Relaxed structures: Ag2Al2STe3

In Ag2Al2STe3, one S atom in 6 was replaced by P or Sb. All runs used one cell of 48 atoms, in which the atoms and the lattice relaxed.

Ag2Al2STe3 (C2), relaxed in HISS (our DFT code):
{"group": "C2", "cell": {"a": 12.942, "b": 6.281, "c": 6.161, "beta": 116.7}, "sites": [["Ag", "4c", 0.115, 0.9989, 0.8442], ["Al", "4c", 0.1174, 0.4611, 0.3859], ["S", "2b", 0, 0.2719, 0.5], ["Te", "2a", 0, 0.6926, 0], ["Te", "4c", 0.2496, 0.2213, 0.2721]]}

P substituting for S in Ag2Al2STe3 (C2), 1 in 6, relaxed in r2SCAN (our DFT code):
48
Lattice="-3.7308 -9.4262 -5.4756 -3.7308 9.4262 -5.4756 5.5806 0 -10.9569" pbc="T T T"
Te -0.7 -1.737 -17.901
Te -0.659 4.534 -17.887
Ag -2.793 -0.019 -17.321
Te 1.816 1.27 -16.428
Ag -0.082 -3.142 -15.57
Ag -0.113 3.123 -15.52
Te -2.199 1.37 -14.966
Al 2.301 -6.52 -14.319
Al 2.295 -0.236 -14.339
Al 2.306 6.041 -14.325
S 0.455 -7.709 -13.693
S 0.455 -1.434 -13.693
S 0.455 4.85 -13.693
Al -1.392 -6.52 -13.068
Al -1.397 6.041 -13.061
Al -1.386 -0.236 -13.047
Te -3.401 -1.781 -12.369
Te 3.109 1.37 -12.42
Te -3.436 4.527 -12.399
Ag 1.022 3.123 -11.866
Ag 0.991 -3.142 -11.816
Ag -5.485 -0.018 -11.848
Te -0.906 1.27 -10.958
Te -0.95 -5.027 -10.945
Te -0.969 7.522 -10.924
Ag 3.702 -0.019 -10.065
Ag -2.869 3.096 -10.061
Ag -2.816 -3.129 -9.945
Te 1.609 -1.737 -9.486
Te -4.986 1.398 -9.492
Te 1.568 4.534 -9.499
Al -0.484 -6.53 -8.828
Al -0.473 -0.263 -8.84
Al -0.475 6.027 -8.821
S -2.336 -7.731 -8.215
P -2.336 -1.488 -8.215
S -2.336 4.835 -8.215
Al -4.187 -6.53 -7.602
Al -4.198 -0.263 -7.59
Al -4.196 6.027 -7.609
Te 0.315 1.398 -6.938
Ag -1.855 -3.129 -6.485
Ag -1.802 3.096 -6.369
Te -3.721 -5.027 -5.484
Te -3.702 7.522 -5.505
Ag 0.814 -0.018 -4.582
Te -1.27 -1.781 -4.061
Te -1.235 4.527 -4.03

P substituting for S in Ag2Al2STe3 (C2), 1 in 6, relaxed in PBEsol (our DFT code):
48
Lattice="-3.7607 -9.2404 -5.4468 -3.7607 9.2404 -5.4468 5.5216 0 -10.8284" pbc="T T T"
Te -0.808 -1.696 -17.71
Te -0.78 4.45 -17.7
Ag -2.887 -0.016 -17.172
Te 1.729 1.294 -16.271
Ag -0.162 -3.068 -15.426
Ag -0.194 3.078 -15.383
Te -2.253 1.352 -14.878
Al 2.224 -6.406 -14.173
Al 2.22 -0.231 -14.196
Al 2.234 5.92 -14.178
S 0.381 -7.623 -13.568
S 0.381 -1.455 -13.568
S 0.381 4.71 -13.568
Al -1.463 -6.406 -12.964
Al -1.473 5.92 -12.958
Al -1.459 -0.231 -12.94
Te -3.492 -1.736 -12.257
Te 3.014 1.352 -12.259
Te -3.522 4.436 -12.279
Ag -5.546 -0.002 -11.765
Ag 0.955 3.078 -11.753
Ag 0.923 -3.068 -11.71
Te -1.004 -4.891 -10.86
Te -0.968 1.294 -10.865
Te -1.038 7.418 -10.836
Ag 3.648 -0.016 -9.964
Ag -2.924 3.05 -9.981
Ag -2.893 -3.084 -9.913
Te -5.01 1.373 -9.455
Te 1.569 -1.696 -9.426
Te 1.541 4.45 -9.436
Al -0.533 -6.412 -8.755
Al -0.538 -0.271 -8.767
Al -0.52 5.906 -8.75
S -2.38 -7.636 -8.154
P -2.38 -1.527 -8.154
S -2.38 4.695 -8.154
Al -4.228 -6.412 -7.552
Al -4.24 5.906 -7.558
Al -4.223 -0.271 -7.541
Te 0.25 1.373 -6.853
Ag -1.868 -3.084 -6.395
Ag -1.837 3.05 -6.327
Te -3.723 7.418 -5.471
Te -3.757 -4.891 -5.448
Ag 0.786 -0.002 -4.542
Te -1.268 -1.736 -4.05
Te -1.238 4.436 -4.029

P substituting for S in Ag2Al2STe3 (C2), 1 in 6, relaxed in HSE06 (VASP):
48
Lattice="-3.7223 -9.4276 -5.486 -3.7223 9.4276 -5.486 5.5835 0 -10.9882" pbc="T T T"
Te -0.688 -1.727 -17.964
Te -0.647 4.548 -17.954
Ag -2.77 -0.014 -17.32
Te 1.827 1.251 -16.473
Ag -0.072 -3.14 -15.646
Ag -0.101 3.131 -15.602
Te -2.18 1.382 -14.98
Al 2.303 -6.524 -14.353
Al 2.296 -0.237 -14.375
Al 2.306 6.04 -14.36
S 0.465 -7.718 -13.727
S 0.465 -1.439 -13.727
S 0.465 4.844 -13.727
Al -1.372 -6.524 -13.101
Al -1.365 -0.237 -13.079
Al -1.376 6.04 -13.094
Te 3.111 1.382 -12.474
Te -3.388 -1.767 -12.409
Te -3.424 4.538 -12.447
Ag 1.032 3.131 -11.853
Ag 1.003 -3.14 -11.808
Ag -5.473 -0.014 -11.833
Te -0.942 -5.047 -10.97
Te -0.896 1.251 -10.981
Te -0.956 7.503 -10.949
Ag 3.7 -0.014 -10.135
Ag -2.86 3.1 -10.12
Ag -2.807 -3.132 -10.002
Te 1.618 -1.727 -9.49
Te -4.969 1.409 -9.492
Te 1.577 4.548 -9.501
Al -0.471 -0.267 -8.858
Al -0.484 -6.534 -8.846
Al -0.473 6.028 -8.834
S -2.326 -7.738 -8.233
P -2.326 -1.501 -8.233
S -2.326 4.833 -8.233
Al -4.169 -6.534 -7.62
Al -4.182 -0.267 -7.608
Al -4.18 6.028 -7.632
Te 0.317 1.409 -6.974
Ag -1.846 -3.132 -6.464
Ag -1.793 3.1 -6.346
Te -3.711 -5.047 -5.496
Te -3.697 7.503 -5.517
Ag 0.821 -0.014 -4.633
Te -1.265 -1.767 -4.057
Te -1.229 4.538 -4.019

Sb substituting for S in Ag2Al2STe3 (C2), 1 in 6, spin-polarized, relaxed in r2SCAN (our DFT code):
48
Lattice="-3.747 -9.478 -5.4801 -3.747 9.478 -5.4801 5.6429 0 -10.9919" pbc="T T T"
Te -0.784 -1.73 -17.921
Te -0.602 4.58 -17.937
Ag -2.874 0 -17.335
Te 1.796 -5.058 -16.466
Te 1.821 1.301 -16.442
Ag -0.117 -3.119 -15.597
Ag -0.116 3.159 -15.547
Te -2.188 1.376 -14.999
Al 2.321 -6.522 -14.355
Al 2.328 -0.228 -14.366
Al 2.333 6.082 -14.361
S 0.485 -7.729 -13.724
S 0.485 -1.431 -13.724
S 0.485 4.886 -13.724
Al -1.351 -6.522 -13.093
Al -1.358 -0.228 -13.082
Al -1.363 6.082 -13.087
Te -3.418 -1.74 -12.419
Te 3.158 1.376 -12.449
Te -3.338 4.482 -12.414
Ag 1.087 -3.119 -11.851
Ag -5.506 0.022 -11.868
Ag 1.086 3.159 -11.901
Te -0.825 -5.058 -10.982
Te -0.85 1.301 -11.006
Te -1.005 7.564 -10.941
Ag -2.942 -3.409 -10.242
Ag 3.845 0 -10.112
Ag -2.842 3.065 -10.013
Te 1.754 -1.73 -9.527
Te -5.044 1.446 -9.501
Te 1.572 4.58 -9.511
Al -0.456 -6.564 -8.851
Al -0.282 -0.194 -8.906
Al -0.476 6.079 -8.842
S -2.336 -7.724 -8.228
Sb -2.336 -1.666 -8.228
S -2.336 4.884 -8.228
Al -4.217 -6.564 -7.606
Al -4.391 -0.194 -7.551
Al -4.197 6.079 -7.614
Te 0.371 1.446 -6.955
Ag -1.831 3.065 -6.443
Ag -1.731 -3.409 -6.214
Te -3.667 7.564 -5.515
Ag 0.834 0.022 -4.588
Te -1.255 -1.74 -4.037
Te -1.335 4.482 -4.042

Sb substituting for S in Ag2Al2STe3 (C2), 1 in 6, spin-polarized, relaxed in PBEsol (our DFT code):
48
Lattice="-3.7725 -9.289 -5.4559 -3.7725 9.289 -5.4559 5.5777 0 -10.8726" pbc="T T T"
Te -0.731 4.493 -17.761
Te -0.882 -1.688 -17.742
Ag -2.959 -0.001 -17.193
Te 1.716 -4.932 -16.303
Te 1.74 1.331 -16.295
Ag -0.179 -3.048 -15.469
Ag -0.189 3.117 -15.422
Te -2.237 1.364 -14.925
Al 2.245 -6.423 -14.209
Al 2.249 -0.218 -14.233
Al 2.262 5.963 -14.222
S 0.411 -7.659 -13.61
S 0.411 -1.449 -13.61
S 0.411 4.75 -13.61
Al -1.423 -6.423 -13.011
Al -1.428 -0.218 -12.988
Al -1.44 5.963 -12.999
Te -3.509 -1.688 -12.333
Te 3.058 1.364 -12.296
Te -3.433 4.396 -12.312
Ag 1 -3.048 -11.752
Ag -5.561 0.044 -11.789
Ag 1.011 3.117 -11.798
Te -0.895 -4.932 -10.918
Te -0.919 1.331 -10.925
Te -1.075 7.455 -10.862
Ag -2.996 -3.335 -10.225
Ag 3.781 -0.001 -10.028
Ag -2.902 3.028 -9.961
Te 1.704 -1.688 -9.479
Te -5.052 1.413 -9.466
Te 1.552 4.493 -9.459
Al -0.508 -6.444 -8.791
Al -0.369 -0.211 -8.847
Al -0.519 5.949 -8.782
S -2.378 -7.633 -8.174
Sb -2.378 -1.719 -8.174
S -2.378 4.733 -8.174
Al -4.248 -6.444 -7.557
Al -4.237 5.949 -7.566
Al -4.387 -0.211 -7.501
Te 0.296 1.413 -6.882
Ag -1.854 3.028 -6.387
Ag -1.76 -3.335 -6.123
Te -3.681 7.455 -5.486
Ag 0.805 0.044 -4.559
Te -1.247 -1.688 -4.015
Te -1.323 4.396 -4.036

Sb substituting for S in Ag2Al2STe3 (C2), 1 in 6, spin-polarized, relaxed in HISS (our DFT code):
48
Lattice="-3.7295 -9.4771 -5.4768 -3.7295 9.4771 -5.4768 5.635 0 -10.998" pbc="T T T"
Te -0.761 -1.722 -17.95
Te -0.578 4.59 -17.967
Ag -2.837 0.005 -17.295
Te 1.799 -5.087 -16.474
Te 1.83 1.27 -16.442
Ag -0.105 -3.118 -15.632
Ag -0.101 3.163 -15.588
Te -2.168 1.385 -14.965
Al 2.319 -6.518 -14.359
Al 2.331 -0.236 -14.368
Al 2.33 6.081 -14.365
S 0.497 -7.719 -13.725
S 0.497 -1.427 -13.725
S 0.497 4.892 -13.725
Al -1.325 -6.518 -13.091
Al -1.338 -0.236 -13.083
Al -1.336 6.081 -13.085
Te 3.162 1.385 -12.486
Te -3.388 -1.741 -12.428
Te -3.314 4.498 -12.442
Ag 1.095 3.163 -11.863
Ag 1.098 -3.118 -11.818
Ag -5.478 0.016 -11.826
Te -0.805 -5.087 -10.977
Te -0.836 1.27 -11.008
Te -0.983 7.533 -10.938
Ag -2.912 -3.421 -10.255
Ag 3.831 0.005 -10.156
Ag -2.827 3.072 -10.058
Te 1.755 -1.722 -9.5
Te -5.027 1.459 -9.474
Te 1.571 4.59 -9.484
Al -0.262 -0.182 -8.904
Al -0.451 -6.566 -8.845
Al -0.472 6.078 -8.832
S -2.321 -7.719 -8.226
Sb -2.321 -1.636 -8.226
S -2.321 4.888 -8.226
Al -4.191 -6.566 -7.608
Al -4.17 6.078 -7.621
Al -4.38 -0.182 -7.549
Te 0.385 1.459 -6.979
Ag -1.814 3.072 -6.394
Ag -1.729 -3.421 -6.197
Te -3.659 7.533 -5.514
Ag 0.837 0.016 -4.626
Te -1.254 -1.741 -4.024
Te -1.327 4.498 -4.011

Sb substituting for S in Ag2Al2STe3 (C2), 1 in 6, spin-polarized, relaxed in HSE06 (VASP):
48
Lattice="-3.7433 -9.4805 -5.4918 -3.7433 9.4805 -5.4918 5.6454 0 -11.021" pbc="T T T"
Te -0.778 -1.72 -17.986
Te -0.595 4.592 -18.002
Ag -2.855 0.006 -17.334
Te 1.792 -5.08 -16.509
Te 1.826 1.283 -16.482
Ag -0.119 -3.114 -15.67
Ag -0.112 3.166 -15.625
Te -2.177 1.386 -15.009
Al 2.317 -6.525 -14.391
Al 2.328 -0.235 -14.403
Al 2.328 6.084 -14.397
S 0.491 -7.737 -13.758
S 0.491 -1.437 -13.758
S 0.491 4.883 -13.758
Al -1.336 -6.525 -13.124
Al -1.346 -0.235 -13.112
Al -1.347 6.084 -13.118
Te -3.41 -1.739 -12.453
Te 3.158 1.386 -12.506
Te -3.337 4.501 -12.467
Ag -5.498 0.019 -11.855
Ag 1.094 3.166 -11.891
Ag 1.1 -3.114 -11.845
Te -0.81 -5.08 -11.006
Te -0.844 1.283 -11.033
Te -0.993 7.546 -10.964
Ag -2.923 -3.42 -10.285
Ag 3.837 0.006 -10.181
Ag -2.844 3.076 -10.086
Te 1.76 -1.72 -9.529
Te -5.039 1.459 -9.505
Te 1.577 4.592 -9.513
Al -0.458 -6.571 -8.867
Al -0.276 -0.187 -8.925
Al -0.478 6.078 -8.853
S -2.332 -7.735 -8.247
Sb -2.332 -1.661 -8.247
S -2.332 4.878 -8.247
Al -4.205 -6.571 -7.627
Al -4.388 -0.187 -7.57
Al -4.186 6.078 -7.641
Te 0.375 1.459 -6.989
Ag -1.82 3.076 -6.408
Ag -1.741 -3.42 -6.209
Te -3.671 7.546 -5.53
Ag 0.834 0.019 -4.639
Te -1.254 -1.739 -4.041
Te -1.326 4.501 -4.027
